Relaxed point defects in Ga3SiCN3 (Pm)

Each is one defect in a periodic cell, named by the atoms that it adds and removes. Nearby atoms may have rearranged, and its site needn't be the most stable one. Unless it was free, the lattice is the bulk crystal's, which may come from another functional.

Zn in place of one Ga atom (C8Ga23N24Si8Zn, charge -1), relaxed in r2SCAN:
64
Lattice="-5.1097 6.2905 -5.4564 -5.1097 -6.2905 -5.4564 -5.173 6.2905 5.4568" pbc="T T T"
N -8.471 -1.577 -8.181
Si -10.242 1.571 -8.174
N -8.493 1.571 -8.118
C -10.85 3.15 -7.366
Ga -7.7 0.013 -7.285
Ga -7.699 3.129 -7.285
Ga -10.251 3.149 -5.461
N -13.455 6.238 -5.459
N -8.294 -0.006 -5.421
N -8.295 3.149 -5.42
N -8.287 6.287 -5.433
Ga -7.686 -1.578 -4.505
Ga -7.694 1.571 -4.502
Ga -12.838 4.727 -4.512
Ga -7.686 4.72 -4.505
N -5.716 -4.721 -4.408
N -5.718 -1.571 -4.412
N -10.853 1.572 -4.416
N -5.719 1.572 -4.414
N -10.859 4.717 -4.416
N -5.718 4.713 -4.411
N -8.504 -1.583 -2.736
Si -5.143 -1.573 -2.726
N -3.361 -1.574 -2.725
Si -10.283 1.572 -2.726
N -8.502 1.572 -2.727
Si -5.145 1.57 -2.726
N -3.361 1.572 -2.725
Si -10.284 4.719 -2.73
N -8.503 4.725 -2.736
Si -5.143 4.715 -2.724
Si -10.272 7.86 -2.742
N -8.484 7.862 -2.714
C -5.732 -0.001 -1.914
C -10.877 3.145 -1.918
C -5.732 3.141 -1.915
C -10.873 6.29 -1.913
C -5.739 6.283 -1.909
C -10.873 9.431 -1.915
Ga -7.731 -0.006 -1.807
Ga -2.583 -0.004 -1.822
Ga -7.731 3.149 -1.806
Ga -2.584 3.147 -1.819
Ga -7.727 6.287 -1.813
Ga -7.728 9.437 -1.812
Ga -10.265 0 -0.003
Ga -5.146 0.012 0.003
Ga -10.267 3.14 -0.003
Ga -5.147 3.131 0.003
N -3.179 3.146 0.026
N -8.347 3.195 -0.002
Ga -10.286 6.288 -0.004
N -8.33 6.299 0.035
Ga -5.141 6.283 -0.004
Ga -10.286 9.436 -0.006
N -8.33 9.424 0.036
Ga -7.728 4.707 0.944
Zn -7.702 1.571 0.953
N -5.667 1.571 1.039
Ga -2.577 1.571 0.954
N -5.748 4.716 1.042
Ga -7.718 7.862 0.955
Si -5.175 4.714 2.728
C -5.767 6.29 3.538

Zn in place of one Ga atom (C8Ga23N24Si8Zn, charge +1), relaxed in r2SCAN:
64
Lattice="-5.1097 6.2905 -5.4564 -5.1097 -6.2905 -5.4564 -5.173 6.2905 5.4568" pbc="T T T"
N -8.477 -1.57 -8.178
Si -10.248 1.571 -8.189
N -8.502 1.573 -8.128
C -10.861 3.153 -7.36
Ga -7.706 0.012 -7.267
Ga -7.706 3.134 -7.268
Ga -5.117 -3.149 -5.463
Ga -5.122 -0.001 -5.462
Ga -5.121 3.147 -5.463
Ga -10.257 3.15 -5.461
N -13.471 6.257 -5.453
N -8.305 -0.004 -5.417
N -8.305 3.151 -5.417
N -8.303 6.291 -5.426
Ga -7.699 -1.576 -4.5
Ga -7.705 1.573 -4.5
Ga -12.838 4.733 -4.496
Ga -7.698 4.723 -4.5
N -5.733 -4.718 -4.409
N -5.727 -1.571 -4.413
N -10.868 1.574 -4.42
N -5.728 1.574 -4.415
N -10.867 4.722 -4.412
N -5.727 4.716 -4.413
N -8.511 -1.579 -2.727
Si -5.143 -1.574 -2.739
N -3.368 -1.574 -2.722
Si -10.29 1.572 -2.741
N -8.514 1.574 -2.724
Si -5.146 1.572 -2.739
N -3.372 1.573 -2.723
Si -10.286 4.719 -2.735
N -8.511 4.727 -2.728
Si -5.143 4.717 -2.738
Si -10.274 7.862 -2.745
N -8.496 7.865 -2.707
C -5.747 0 -1.907
C -10.894 3.145 -1.913
C -5.749 3.145 -1.908
C -10.888 6.292 -1.905
C -5.752 6.282 -1.903
C -10.889 9.435 -1.906
Ga -7.74 0 -1.807
Ga -2.595 -0.001 -1.809
Ga -7.742 3.147 -1.806
Ga -2.596 3.147 -1.807
Ga -7.737 6.289 -1.805
Ga -7.737 9.439 -1.805
Ga -5.152 0.014 -0.002
Ga -0.007 0.003 -0.007
Ga -5.153 3.133 -0.002
N -3.194 3.147 0.032
N -8.363 3.183 0.004
N -8.34 6.293 0.04
Ga -5.147 6.286 -0.005
N -8.339 9.436 0.041
Zn -7.712 1.573 0.971
N -5.698 1.574 1.047
Ga -2.596 1.573 0.961
Ga -7.728 4.705 0.96
N -5.758 4.715 1.044
Ga -7.725 7.864 0.965
Si -5.176 4.716 2.721
C -5.783 6.292 3.544

Zn in place of one Ga atom (C8Ga23N24Si8Zn, atomic moments summing to 0.6 μB), loosely relaxed in r2SCAN:
64
Lattice="-5.1097 6.2905 -5.4564 -5.1097 -6.2905 -5.4564 -5.173 6.2905 5.4568" pbc="T T T"
Zn -10.211 0.001 -10.841
N -8.469 -1.572 -8.192
Si -10.255 1.579 -8.189
N -8.469 1.573 -8.192
C -10.836 3.15 -7.36
Ga -7.695 0 -7.285
Ga -7.692 3.139 -7.278
Ga -5.11 -3.145 -5.451
Ga -10.242 0 -5.471
Ga -5.11 3.148 -5.452
Ga -10.245 3.155 -5.455
N -8.289 0.001 -5.432
N -8.295 3.142 -5.43
N -8.293 6.292 -5.414
Ga -7.672 -1.571 -4.513
Ga -7.673 1.573 -4.513
Ga -12.838 4.726 -4.52
Ga -7.681 4.712 -4.497
N -5.74 -4.665 -4.398
N -5.705 -1.563 -4.411
N -10.855 1.564 -4.414
N -5.705 1.565 -4.412
N -10.856 4.721 -4.411
N -5.74 4.666 -4.398
N -8.482 -1.579 -2.733
Si -5.132 -1.568 -2.725
N -3.347 -1.572 -2.724
Si -10.25 1.614 -2.737
N -8.482 1.58 -2.733
Si -5.132 1.57 -2.725
N -3.346 1.574 -2.724
Si -10.281 4.724 -2.724
N -8.501 4.719 -2.721
Si -5.146 4.712 -2.733
Si -10.281 7.858 -2.724
N -8.501 7.864 -2.721
C -5.713 0.001 -1.915
C -5.726 3.141 -1.903
C -10.869 3.152 -1.908
C -10.875 6.291 -1.91
C -5.729 6.291 -1.919
C -10.869 9.429 -1.908
Ga -7.704 0.001 -1.832
Ga -2.602 0.001 -1.795
Ga -7.717 3.152 -1.816
Ga -2.582 3.153 -1.821
Ga -7.722 6.291 -1.821
Ga -7.717 9.43 -1.816
N -8.292 0.001 -0.011
Ga -5.144 0.001 0.001
N -8.325 3.15 0.028
Ga -5.136 3.138 0.002
N -3.186 3.151 0.027
Ga -10.276 6.292 -0.003
N -8.32 6.291 0.029
N -8.325 9.433 0.028
Ga -7.728 1.566 0.936
Ga -7.719 4.718 0.95
Ga -7.719 7.865 0.95
N -5.746 1.571 1.045
Ga -2.57 1.581 0.959
N -5.745 4.728 1.043
Si -5.141 4.678 2.72
C -5.781 6.291 3.435

Sc in place of one Si atom (C8Ga24N24ScSi7, charge -1), relaxed in r2SCAN:
64
Lattice="-5.1097 6.2905 -5.4564 -5.1097 -6.2905 -5.4564 -5.173 6.2905 5.4568" pbc="T T T"
N -8.475 -1.586 -8.192
Si -10.233 1.573 -8.175
N -8.439 1.573 -8.18
Ga -12.795 3.156 -7.263
C -10.801 3.15 -7.347
Ga -7.708 -0.032 -7.246
Ga -7.709 3.178 -7.246
N -8.311 0.003 -5.396
Ga -5.111 -0.036 -5.432
Ga -10.254 3.146 -5.44
N -8.312 3.144 -5.395
Ga -5.111 3.183 -5.432
N -13.458 6.268 -5.444
N -8.292 6.292 -5.437
Ga -7.694 -1.577 -4.496
Ga -7.677 1.573 -4.501
Ga -12.822 4.725 -4.499
Ga -7.694 4.724 -4.496
N -5.671 -4.718 -4.419
N -5.726 -1.605 -4.391
N -10.861 1.572 -4.416
N -5.707 1.574 -4.418
N -10.852 4.722 -4.405
N -5.726 4.752 -4.391
N -8.505 -1.574 -2.718
Si -5.137 -1.582 -2.726
N -3.365 -1.559 -2.735
Si -10.275 1.574 -2.735
N -8.492 1.573 -2.726
Si -5.144 1.573 -2.733
N -3.365 1.574 -2.726
Si -10.297 4.684 -2.696
N -8.504 4.72 -2.718
Si -5.138 4.728 -2.726
Sc -10.298 7.864 -2.744
N -8.266 7.864 -2.72
C -5.735 -0.014 -1.949
C -10.874 3.1 -1.924
C -5.736 3.159 -1.949
C -5.692 6.286 -1.891
Ga -7.723 -0.005 -1.825
Ga -2.575 0.003 -1.827
Ga -2.576 3.145 -1.826
Ga -7.724 3.151 -1.823
C -10.951 6.086 -1.781
Ga -7.685 6.281 -1.807
C -10.952 9.641 -1.781
Ga -5.15 -0.01 -0.048
Ga -10.296 3.15 -0.019
N -3.184 3.146 0.02
N -8.35 3.167 0.014
Ga -5.151 3.157 -0.049
N -8.319 6.287 0.04
Ga -5.143 6.29 0.015
N -8.319 9.441 0.04
N -5.845 1.573 0.784
Ga -7.755 1.572 0.904
Ga -2.536 1.574 0.941
Ga -7.712 4.712 0.958
Ga -7.723 7.864 0.955
N -5.743 4.716 1.053
Si -5.188 4.753 2.762
C -5.763 6.337 3.532
Ga -5.185 6.286 5.437

Sc in place of one Si atom (C8Ga24N24ScSi7, charge +1), relaxed in r2SCAN:
64
Lattice="-5.1097 6.2905 -5.4564 -5.1097 -6.2905 -5.4564 -5.173 6.2905 5.4568" pbc="T T T"
N -8.469 -1.588 -8.205
Si -10.232 1.584 -8.192
N -8.414 1.584 -8.183
C -10.804 3.157 -7.374
Ga -7.761 -0.039 -7.27
Ga -12.802 3.158 -7.278
Ga -7.76 3.206 -7.269
Ga -10.24 0.014 -5.473
Ga -10.241 3.155 -5.472
N -8.29 0.011 -5.418
Ga -5.064 -0.036 -5.393
N -8.291 3.157 -5.417
Ga -5.065 3.202 -5.393
N -13.448 6.284 -5.448
N -8.29 6.309 -5.434
Ga -7.681 -1.572 -4.516
Ga -7.667 1.583 -4.516
Ga -12.81 4.735 -4.514
Ga -7.681 4.741 -4.518
N -5.688 -4.706 -4.416
N -5.717 -1.589 -4.405
N -10.841 1.584 -4.429
N -5.693 1.583 -4.44
N -10.838 4.719 -4.43
N -5.717 4.756 -4.405
Si -10.247 1.582 -2.769
Si -10.241 4.635 -2.771
Si -5.134 -1.558 -2.728
N -8.481 -1.549 -2.738
N -3.358 -1.537 -2.749
N -8.483 1.584 -2.744
Si -5.135 1.583 -2.735
N -3.358 1.582 -2.743
N -8.482 4.715 -2.74
Si -5.135 4.725 -2.728
N -8.387 7.875 -2.699
Sc -10.427 7.875 -2.579
C -5.725 0.007 -1.937
C -10.892 3.11 -1.901
C -5.725 3.159 -1.937
C -5.694 6.301 -1.918
Ga -7.705 0.013 -1.824
Ga -2.595 0.027 -1.822
Ga -2.595 3.139 -1.824
Ga -7.705 3.153 -1.824
C -10.959 5.964 -1.77
Ga -7.691 6.298 -1.825
C -10.958 9.783 -1.77
Ga -10.282 0.023 -0.003
Ga -5.136 0.024 -0.028
Ga -10.283 3.145 -0.003
Ga -5.135 3.147 -0.028
N -8.339 3.173 0.01
N -3.178 3.151 0.023
N -8.3 6.297 0.025
N -8.301 9.449 0.029
Ga -7.735 1.583 0.891
N -5.812 1.585 0.902
Ga -7.699 4.722 0.942
Ga -7.703 7.873 0.947
Ga -2.572 1.584 0.968
N -5.728 4.741 1.026
Si -5.131 4.822 2.686
C -5.781 6.348 3.555

Sc in place of one Si atom (C8Ga24N24ScSi7, atomic moments summing to 0.7 μB), relaxed in r2SCAN:
64
Lattice="-5.1097 6.2905 -5.4564 -5.1097 -6.2905 -5.4564 -5.173 6.2905 5.4568" pbc="T T T"
N -8.467 -1.59 -8.201
Si -10.228 1.574 -8.184
N -8.422 1.575 -8.187
C -10.798 3.149 -7.361
Ga -7.74 -0.037 -7.261
Ga -12.792 3.153 -7.274
Ga -7.741 3.186 -7.26
Ga -10.243 0.004 -5.457
Ga -10.244 3.145 -5.456
N -8.295 0.003 -5.409
Ga -5.082 -0.037 -5.406
N -8.296 3.146 -5.407
Ga -5.082 3.186 -5.405
N -13.449 6.272 -5.449
N -8.285 6.296 -5.438
Ga -7.683 -1.579 -4.507
Ga -7.668 1.574 -4.507
Ga -12.81 4.726 -4.509
Ga -7.683 4.729 -4.507
N -5.676 -4.716 -4.417
N -5.716 -1.599 -4.401
N -10.844 1.574 -4.422
N -5.696 1.574 -4.426
N -10.84 4.718 -4.418
N -5.716 4.749 -4.4
N -8.491 -1.568 -2.73
Si -5.134 -1.575 -2.729
N -3.359 -1.552 -2.743
Si -10.26 1.574 -2.746
N -8.483 1.574 -2.735
Si -5.135 1.575 -2.732
N -3.356 1.574 -2.736
Si -10.266 4.652 -2.734
N -8.491 4.716 -2.729
Si -5.132 4.724 -2.728
Sc -10.362 7.866 -2.663
N -8.328 7.865 -2.713
C -5.726 -0.008 -1.944
C -10.875 3.102 -1.917
C -5.726 3.157 -1.944
C -5.689 6.29 -1.906
Ga -7.71 -0.001 -1.828
Ga -2.578 0.01 -1.828
Ga -7.711 3.149 -1.827
Ga -2.578 3.138 -1.828
C -10.958 6.02 -1.768
Ga -7.683 6.287 -1.818
C -10.959 9.711 -1.767
Ga -10.285 0.006 -0.014
Ga -5.137 0.001 -0.041
Ga -10.286 3.143 -0.015
Ga -5.137 3.15 -0.041
N -3.175 3.145 0.018
N -8.34 3.168 0.01
N -8.305 6.29 0.031
N -8.306 9.44 0.031
N -5.821 1.576 0.843
Ga -7.742 1.574 0.892
Ga -7.701 4.714 0.949
Ga -2.549 1.575 0.951
N -5.731 4.722 1.039
Ga -7.705 7.865 0.951
Si -5.156 4.788 2.722
C -5.765 6.337 3.541

Bi in place of one Si atom (BiC8Ga24N24Si7, charge -1), loosely relaxed in r2SCAN:
64
Lattice="-5.1097 6.2905 -5.4564 -5.1097 -6.2905 -5.4564 -5.173 6.2905 5.4568" pbc="T T T"
N -8.453 -1.609 -8.21
Si -10.523 1.574 -8.16
N -8.558 1.574 -8.173
Ga -7.798 0.006 -7.265
Ga -7.799 3.142 -7.264
C -10.715 3.256 -7.275
Ga -12.69 3.238 -7.213
N -13.451 6.246 -5.457
Ga -10.216 -0.017 -5.404
N -8.284 -0.002 -5.37
Ga -5.132 -0.045 -5.42
N -8.284 3.148 -5.368
Ga -10.216 3.163 -5.404
Ga -5.133 3.191 -5.42
N -8.319 6.302 -5.438
N -5.6 -4.717 -4.521
Ga -7.695 -1.599 -4.49
Ga -7.666 1.573 -4.489
Ga -12.815 4.718 -4.505
Ga -7.693 4.745 -4.49
N -5.727 -1.615 -4.385
N -10.863 1.573 -4.41
N -5.698 1.573 -4.429
N -10.85 4.739 -4.396
N -5.726 4.76 -4.385
N -3.344 -1.535 -2.754
Bi -10.086 7.863 -2.766
N -8.519 -1.595 -2.713
Si -5.11 -1.553 -2.719
Si -10.285 1.573 -2.729
N -8.504 1.573 -2.721
Si -5.139 1.573 -2.746
N -3.36 1.574 -2.734
Si -10.31 4.685 -2.7
N -8.519 4.74 -2.714
Si -5.11 4.7 -2.719
N -7.396 7.865 -2.688
C -5.739 0.008 -1.97
C -5.739 3.138 -1.969
C -10.879 3.115 -1.927
Ga -7.723 -0.001 -1.83
Ga -2.579 0.005 -1.829
Ga -7.722 3.148 -1.83
Ga -2.58 3.141 -1.828
C -11.019 6.094 -1.777
Ga -7.581 6.2 -1.759
C -5.606 6.182 -1.819
C -11.02 9.633 -1.778
Ga -5.182 -0.001 -0.068
Ga -5.182 3.147 -0.068
N -3.21 3.133 0.019
Ga -10.271 3.165 -0.034
N -8.342 3.192 -0.001
N -8.34 6.292 0.028
N -8.34 9.435 0.03
N -5.962 1.573 0.74
Ga -7.87 1.573 0.941
Ga -2.463 1.573 0.88
Ga -7.726 7.863 0.943
Ga -7.705 4.72 0.952
N -5.741 4.698 1.06
Si -5.201 4.752 2.757
C -5.769 6.322 3.53
Ga -5.161 6.273 5.422

Bi in place of one Si atom (BiC8Ga24N24Si7, charge -3), loosely relaxed in r2SCAN:
64
Lattice="-5.1097 6.2905 -5.4564 -5.1097 -6.2905 -5.4564 -5.173 6.2905 5.4568" pbc="T T T"
N -8.471 -1.612 -8.208
Si -10.518 1.574 -8.184
N -8.556 1.573 -8.192
Ga -7.806 0.004 -7.276
Ga -7.808 3.142 -7.275
C -10.71 3.26 -7.283
Ga -12.688 3.223 -7.198
N -13.48 6.233 -5.458
Ga -10.224 -0.025 -5.417
N -8.298 0.006 -5.37
N -8.297 3.14 -5.368
Ga -10.224 3.173 -5.414
N -8.305 6.29 -5.449
N -5.614 -4.718 -4.547
Ga -7.683 -1.589 -4.496
Ga -7.671 1.572 -4.482
Ga -12.802 4.741 -4.486
Ga -7.682 4.735 -4.496
N -5.724 -1.596 -4.39
N -10.859 1.573 -4.42
N -5.724 1.574 -4.406
N -10.837 4.74 -4.408
N -5.723 4.741 -4.392
N -3.362 -1.532 -2.752
N -8.52 -1.597 -2.713
Si -5.12 -1.543 -2.727
Si -10.285 1.572 -2.734
N -8.506 1.573 -2.714
Si -5.158 1.573 -2.733
N -3.373 1.573 -2.734
Si -10.323 4.688 -2.712
N -8.519 4.742 -2.713
Si -5.119 4.69 -2.729
N -7.309 7.866 -2.685
Bi -9.937 7.86 -2.493
C -5.738 0.001 -1.962
C -5.737 3.145 -1.962
C -10.877 3.104 -1.948
Ga -7.719 -0.006 -1.815
Ga -2.576 0 -1.833
Ga -2.576 3.146 -1.834
Ga -7.719 3.152 -1.815
C -11.078 6.017 -1.786
C -5.602 6.177 -1.831
C -11.079 9.707 -1.792
Ga -7.579 6.215 -1.743
Ga -5.186 0.041 -0.034
Ga -5.187 3.108 -0.036
N -3.196 3.147 0.006
Ga -10.293 3.172 -0.043
N -8.373 3.205 -0.004
Ga -10.272 6.306 -0.028
Ga -10.272 9.42 -0.032
N -8.293 6.261 0.066
N -8.294 9.467 0.064
N -6.013 1.575 0.649
Ga -7.838 1.574 0.915
Ga -2.538 1.574 0.916
Ga -7.73 7.864 0.941
Ga -7.693 4.696 0.971
N -5.727 4.7 1.046
Si -5.214 4.749 2.743
C -5.767 6.332 3.511
Ga -5.183 6.266 5.415

Bi in place of one Si atom (BiC8Ga24N24Si7, charge -2, atomic moments summing to 0.6 μB), loosely relaxed in r2SCAN:
64
Lattice="-5.1097 6.2905 -5.4564 -5.1097 -6.2905 -5.4564 -5.173 6.2905 5.4568" pbc="T T T"
N -8.467 -1.615 -8.215
Si -10.523 1.571 -8.176
N -8.568 1.571 -8.181
Ga -7.812 0 -7.273
Ga -7.812 3.143 -7.273
C -10.716 3.257 -7.282
Ga -12.695 3.226 -7.212
Ga -5.123 -0.027 -5.452
Ga -5.124 3.169 -5.455
N -13.462 6.24 -5.462
N -8.31 6.296 -5.45
Ga -10.224 -0.022 -5.412
N -8.292 -0.001 -5.372
N -8.293 3.144 -5.371
Ga -10.224 3.164 -5.411
N -5.603 -4.72 -4.54
Ga -7.694 -1.598 -4.495
Ga -7.668 1.571 -4.491
Ga -12.811 4.724 -4.502
Ga -7.693 4.741 -4.495
N -5.73 -1.605 -4.389
N -10.867 1.571 -4.416
N -5.707 1.571 -4.426
N -10.846 4.737 -4.405
N -5.729 4.746 -4.389
N -3.358 -1.534 -2.759
N -8.523 -1.598 -2.715
Si -5.119 -1.548 -2.723
Si -10.286 1.572 -2.733
N -8.506 1.572 -2.724
Si -5.149 1.571 -2.744
N -3.368 1.571 -2.738
Si -10.32 4.685 -2.709
N -8.523 4.739 -2.716
Si -5.118 4.691 -2.724
N -7.342 7.864 -2.695
Bi -9.987 7.859 -2.618
C -5.74 0.007 -1.962
C -5.74 3.136 -1.963
C -10.88 3.108 -1.94
Ga -7.724 -0.004 -1.828
Ga -2.577 -0.001 -1.838
Ga -7.723 3.148 -1.827
Ga -2.578 3.143 -1.837
C -11.058 6.051 -1.784
Ga -7.586 6.209 -1.757
C -5.607 6.176 -1.827
C -11.057 9.67 -1.789
Ga -5.181 0.021 -0.045
Ga -5.182 3.123 -0.046
N -3.202 3.137 0.007
Ga -10.281 3.168 -0.042
N -8.354 3.193 -0.005
N -8.327 6.276 0.039
N -8.328 9.446 0.039
N -5.972 1.572 0.751
Ga -7.856 1.571 0.934
Ga -2.489 1.572 0.887
Ga -7.734 7.862 0.935
Ga -7.701 4.708 0.955
N -5.736 4.698 1.051
Si -5.211 4.75 2.748
C -5.769 6.326 3.517
Ga -5.17 6.265 5.415

Bi in place of one Si atom (BiC8Ga24N24Si7, atomic moments summing to 0.7 μB), relaxed in r2SCAN:
64
Lattice="-5.1097 6.2905 -5.4564 -5.1097 -6.2905 -5.4564 -5.173 6.2905 5.4568" pbc="T T T"
N -8.463 -1.588 -8.202
Si -10.227 1.576 -8.18
N -8.423 1.575 -8.189
C -10.76 3.166 -7.343
Ga -7.751 -0.039 -7.242
Ga -12.731 3.2 -7.235
Ga -7.753 3.19 -7.241
N -13.468 6.252 -5.463
Ga -10.238 0.002 -5.435
N -8.3 0.001 -5.389
Ga -5.095 -0.045 -5.394
Ga -10.238 3.149 -5.435
N -8.301 3.15 -5.388
Ga -5.096 3.197 -5.394
N -8.293 6.304 -5.442
Ga -7.69 -1.586 -4.499
Ga -7.67 1.576 -4.5
Ga -12.812 4.732 -4.504
Ga -7.69 4.738 -4.5
N -5.639 -4.714 -4.436
N -5.726 -1.617 -4.4
N -10.854 1.576 -4.42
N -5.698 1.576 -4.435
N -10.843 4.738 -4.409
N -5.726 4.769 -4.399
Bi -10.263 7.866 -2.778
N -8.501 -1.587 -2.722
Si -5.125 -1.579 -2.742
N -3.353 -1.552 -2.745
Si -10.272 1.576 -2.741
N -8.491 1.576 -2.729
Si -5.138 1.576 -2.748
N -3.361 1.576 -2.736
Si -10.281 4.66 -2.714
N -8.5 4.737 -2.722
Si -5.124 4.73 -2.742
N -8.067 7.867 -2.688
C -5.734 -0.016 -1.986
C -5.733 3.167 -1.986
C -10.874 3.106 -1.935
C -5.65 6.276 -1.886
Ga -7.716 0 -1.834
Ga -2.575 0.011 -1.837
Ga -2.575 3.14 -1.836
Ga -7.716 3.151 -1.834
Ga -7.621 6.242 -1.779
C -10.977 6.04 -1.74
C -10.98 9.694 -1.74
Ga -5.143 -0.028 -0.102
Ga -5.143 3.178 -0.101
N -3.183 3.138 0.016
Ga -10.291 3.16 -0.036
N -8.358 3.19 -0.005
N -8.312 6.289 0.036
N -8.312 9.444 0.038
N -5.933 1.575 0.603
Ga -7.823 1.575 0.864
Ga -2.486 1.575 0.913
Ga -7.702 4.711 0.953
N -5.733 4.703 1.048
Ga -7.712 7.866 0.95
Si -5.172 4.784 2.744
C -5.764 6.338 3.522
Ga -5.181 6.283 5.421

Bi in place of one Si atom (BiC20Ga60N60Si19, charge +1), relaxed in r2SCAN:
160
Lattice="0 12.581 0 -10.251 6.2905 -5.4562 -5.2046 6.2905 10.9134" pbc="T T T"
Si -5.13 4.631 -2.732
Si -10.274 7.864 -2.739
N -8.464 7.864 -2.737
Bi -5.178 7.864 -2.673
Si -10.296 11.018 -2.737
N -8.514 11.032 -2.745
Si -5.13 11.097 -2.731
Si -10.286 14.154 -2.733
N -8.501 14.154 -2.738
Si -10.296 17.291 -2.738
N -8.514 17.276 -2.745
C -10.859 9.434 -1.923
C -10.879 12.584 -1.923
C -5.732 12.622 -1.911
C -10.879 15.725 -1.923
C -5.732 15.688 -1.911
C -10.859 18.876 -1.924
C -5.837 6.042 -1.762
Ga -7.818 6.241 -1.796
Ga -7.82 9.487 -1.794
C -5.838 9.687 -1.762
Ga -7.724 12.595 -1.827
Ga -7.725 15.713 -1.827
N -3.181 3.143 0.026
N -3.186 6.288 0.029
Ga -10.301 9.434 -0.003
N -3.187 9.435 0.029
Ga -10.281 12.582 -0.019
N -8.322 12.581 0.02
Ga -5.138 12.596 0
N -3.181 12.58 0.026
Ga -10.28 15.729 -0.019
N -8.322 15.725 0.02
Ga -5.138 15.712 0
Ga -10.301 18.877 -0.004
Ga -5.133 6.241 0.088
N -8.347 6.288 0.051
N -8.348 9.437 0.052
Ga -5.134 9.485 0.089
Ga -12.848 11.012 0.939
Ga -12.854 14.153 0.941
Ga -7.713 14.153 0.944
Ga -12.848 17.293 0.938
N -0.591 1.572 1.029
Ga -2.577 4.711 0.959
N -0.611 4.722 1.033
Ga -7.728 7.863 0.956
N -5.745 7.863 1.038
Ga -2.567 7.862 0.953
N -0.596 7.862 1.031
N -10.879 11.008 1.021
Ga -7.721 11.017 0.955
Ga -2.577 11.013 0.959
N -0.61 11.003 1.032
N -10.879 14.155 1.019
N -5.741 14.154 1.049
Ga -2.572 14.153 0.951
N -10.879 17.302 1.021
Ga -7.721 17.29 0.953
Ga -12.855 20.444 0.952
N -10.886 20.445 1.039
N -5.747 4.684 1.072
N -5.747 11.042 1.073
N -3.386 4.715 2.734
N -8.524 7.863 2.734
Si -5.171 7.863 2.738
N -3.39 7.863 2.723
N -13.656 11.009 2.714
Si -10.309 11.004 2.705
N -8.525 11.01 2.729
N -3.385 11.012 2.735
N -13.666 14.153 2.722
Si -10.307 14.155 2.704
N -8.523 14.154 2.723
Si -5.167 14.154 2.737
N -3.382 14.154 2.728
N -13.656 17.297 2.713
Si -10.309 17.306 2.705
N -8.525 17.298 2.728
N -13.654 20.443 2.731
Si -10.309 20.445 2.725
Si -5.169 4.706 2.754
Si -5.169 11.021 2.755
C -5.76 6.29 3.545
C -10.897 9.439 3.534
C -5.76 9.438 3.545
C -10.905 12.573 3.495
C -10.904 15.737 3.496
C -10.897 18.871 3.534
Ga -2.602 3.143 3.635
Ga -2.615 6.293 3.638
Ga -7.749 9.438 3.636
Ga -2.615 9.433 3.638
Ga -12.89 12.576 3.616
Ga -7.744 12.583 3.629
C -5.756 12.588 3.559
Ga -2.602 12.586 3.636
Ga -12.89 15.73 3.617
Ga -7.744 15.727 3.629
C -5.755 15.721 3.559
Ga -12.886 18.867 3.63
Ga -7.75 18.87 3.637
Ga -12.886 22.02 3.63
Ga -10.307 9.432 5.437
Ga -10.303 12.54 5.372
Ga -10.303 15.769 5.372
Ga -10.307 18.876 5.438
Ga -5.171 6.292 5.454
N -3.216 6.291 5.481
N -8.353 9.438 5.486
Ga -5.171 9.435 5.454
N -3.217 9.433 5.481
N -13.523 12.555 5.46
N -8.354 12.583 5.485
Ga -5.146 12.578 5.453
N -3.196 12.579 5.481
N -8.354 15.724 5.485
Ga -5.146 15.729 5.453
N -3.197 15.727 5.481
N -13.523 15.75 5.46
Ga -15.431 18.869 5.457
N -13.48 18.873 5.484
N -8.353 18.868 5.487
Ga -15.431 22.017 5.457
N -13.48 22.013 5.483
N -11.017 14.154 6.222
Ga -12.974 14.153 6.33
Ga -7.742 7.863 6.401
Ga -12.888 11.006 6.399
Ga -7.737 11.008 6.403
Ga -7.671 14.154 6.353
Ga -12.888 17.3 6.399
Ga -7.736 17.299 6.404
Ga -12.878 20.443 6.403
N -5.772 7.863 6.494
N -10.909 11.015 6.5
N -5.767 11.013 6.495
N -5.725 14.154 6.49
N -10.909 17.293 6.501
N -5.767 17.294 6.495
N -10.905 20.445 6.49
Si -5.198 7.864 8.18
N -8.559 11.01 8.186
Si -5.183 11.003 8.178
N -8.27 14.153 8.197
Si -5.181 14.154 8.188
N -8.559 17.296 8.188
Si -5.182 17.305 8.179
Si -10.335 20.445 8.175
N -8.555 20.444 8.18
C -5.794 6.291 8.987
C -5.794 9.437 8.987
C -5.743 12.568 9.007
C -5.742 15.74 9.007
Ga -7.777 9.425 9.092
Ga -7.703 12.526 9.125
Ga -7.701 15.78 9.126
Ga -7.777 18.881 9.093
Ga -5.222 9.448 10.891
Ga -5.222 18.859 10.891
